Relaxed crystal structures

MnCrF6 (P-1), relaxed in r2SCAN+U:
{"group": "P-1", "cell": {"a": 5.024, "b": 4.905, "c": 5.236, "alpha": 90.18, "beta": 116.62, "gamma": 120.39}, "sites": [["Cr", "1a", 0, 0, 0], ["Mn", "1g", 0, 0.5, 0.5], ["F", "2i", 0.132, 0.8783, 0.7478], ["F", "2i", 0.1256, 0.7479, 0.2521], ["F", "2i", 0.4773, 0.3709, 0.2398]]}

Rb3Cr4F12 (P1), relaxed in r2SCAN+U:
{"group": "P1", "cell": {"a": 5.82, "b": 5.876, "c": 10.126, "alpha": 73.26, "beta": 106.91, "gamma": 120.17}, "sites": [["Rb", "1a", 0.135, 0.885, 0.367], ["Rb", "1a", 0.8741, 0.1425, 0.6158], ["Rb", "1a", 0.6067, 0.3731, 0.873], ["Cr", "1a", 0.9834, 0.989, 0.0002], ["Cr", "1a", 0.7513, 0.2511, 0.2355], ["Cr", "1a", 0.5098, 0.5196, 0.4884], ["Cr", "1a", 0.2399, 0.7558, 0.7571], ["F", "1a", 0.3423, 0.1074, 0.1108], ["F", "1a", 0.8657, 0.1117, 0.1178], ["F", "1a", 0.8678, 0.6279, 0.1119], ["F", "1a", 0.1467, 0.3901, 0.3727], ["F", "1a", 0.6495, 0.3683, 0.3601], ["F", "1a", 0.6421, 0.8882, 0.3723], ["F", "1a", 0.8748, 0.6443, 0.6225], ["F", "1a", 0.3644, 0.6497, 0.6368], ["F", "1a", 0.3877, 0.1675, 0.6153], ["F", "1a", 0.6157, 0.8753, 0.8779], ["F", "1a", 0.096, 0.8779, 0.87], ["F", "1a", 0.0889, 0.3336, 0.8792]]}

K3Cr4F12 (R-3), relaxed in r2SCAN+U:
{"group": "R-3", "cell": {"a": 11.502, "c": 7.153}, "sites": [["K", "9d", 0.5, 0, 0.5], ["Cr", "3a", 0, 0, 0], ["Cr", "9e", 0.5, 0, 0], ["F", "18f", 0.0829, 0.1626, 0.1503], ["F", "18f", 0.2563, 0.2611, 0.4916]]}

K3Cr4F12 (Pmm2), relaxed in r2SCAN+U:
{"group": "Pmm2", "cell": {"a": 5.673, "b": 5.707, "c": 8.457}, "sites": [["K", "1a", 0, 0, 0], ["K", "1a", 0, 0, 0.4928], ["K", "1d", 0.5, 0.5, 0.0016], ["Cr", "1b", 0, 0.5, 0.2529], ["Cr", "1b", 0, 0.5, 0.7418], ["Cr", "1c", 0.5, 0, 0.2497], ["Cr", "1c", 0.5, 0, 0.7409], ["F", "1b", 0, 0.5, 0.0194], ["F", "1b", 0, 0.5, 0.4814], ["F", "1c", 0.5, 0, 0.0179], ["F", "1c", 0.5, 0, 0.4773], ["F", "4i", 0.2449, 0.2438, 0.757], ["F", "4i", 0.2526, 0.2348, 0.2414]]}

K2Cr3F9 (Cm), relaxed in r2SCAN+U:
{"group": "Cm", "cell": {"a": 10.046, "b": 5.666, "c": 7.013, "beta": 90.05}, "sites": [["K", "2a", 0.012, 0, 0.499], ["K", "2a", 0.6743, 0, 0.8484], ["Cr", "2a", 0.0045, 0, 0.0122], ["Cr", "2a", 0.6789, 0, 0.337], ["Cr", "2a", 0.344, 0, 0.6803], ["F", "2a", 0.8393, 0, 0.1697], ["F", "2a", 0.53, 0, 0.5142], ["F", "2a", 0.1575, 0, 0.8445], ["F", "4b", 0.0852, 0.2422, 0.169], ["F", "4b", 0.7649, 0.2491, 0.5222], ["F", "4b", 0.4256, 0.2577, 0.8406]]}

KCr2F6 (Cm), relaxed in r2SCAN+U:
{"group": "Cm", "cell": {"a": 9.806, "b": 5.624, "c": 9.805, "beta": 109.81}, "sites": [["K", "2a", 0.125, 0, 0.375], ["K", "2a", 0.6109, 0, 0.8744], ["Cr", "2a", -0.0077, 0, 0], ["Cr", "2a", 0.7507, 0, 0.2497], ["Cr", "2a", 0.4944, 0, 0.4998], ["Cr", "2a", 0.236, 0, 0.7503], ["F", "2a", 0.8763, 0, 0.1288], ["F", "2a", 0.1081, 0, 0.87], ["F", "2a", 0.6345, 0, 0.3711], ["F", "2a", 0.3548, 0, 0.631], ["F", "4b", 0.1298, 0.2585, 0.1283], ["F", "4b", 0.8554, 0.2588, 0.8727], ["F", "4b", 0.8745, 0.2475, 0.3714], ["F", "4b", 0.1135, 0.2471, 0.6279]]}

KCr2F6 (Cm), relaxed in PBE+U:
{"group": "Cm", "cell": {"a": 10.007, "b": 5.713, "c": 10.005, "beta": 110.09}, "sites": [["K", "2a", 0.125, 0, 0.375], ["K", "2a", 0.6044, 0, 0.8731], ["Cr", "2a", 0.9889, 0, -0.0004], ["Cr", "2a", 0.7512, 0, 0.2488], ["Cr", "2a", 0.4922, 0, 0.4993], ["Cr", "2a", 0.2295, 0, 0.7507], ["F", "2a", 0.8777, 0, 0.1315], ["F", "2a", 0.1008, 0, 0.8672], ["F", "2a", 0.6379, 0, 0.3681], ["F", "2a", 0.3459, 0, 0.6341], ["F", "4b", 0.132, 0.2613, 0.1282], ["F", "4b", 0.8469, 0.2614, 0.8725], ["F", "4b", 0.8742, 0.2464, 0.3696], ["F", "4b", 0.1084, 0.2462, 0.6292]]}
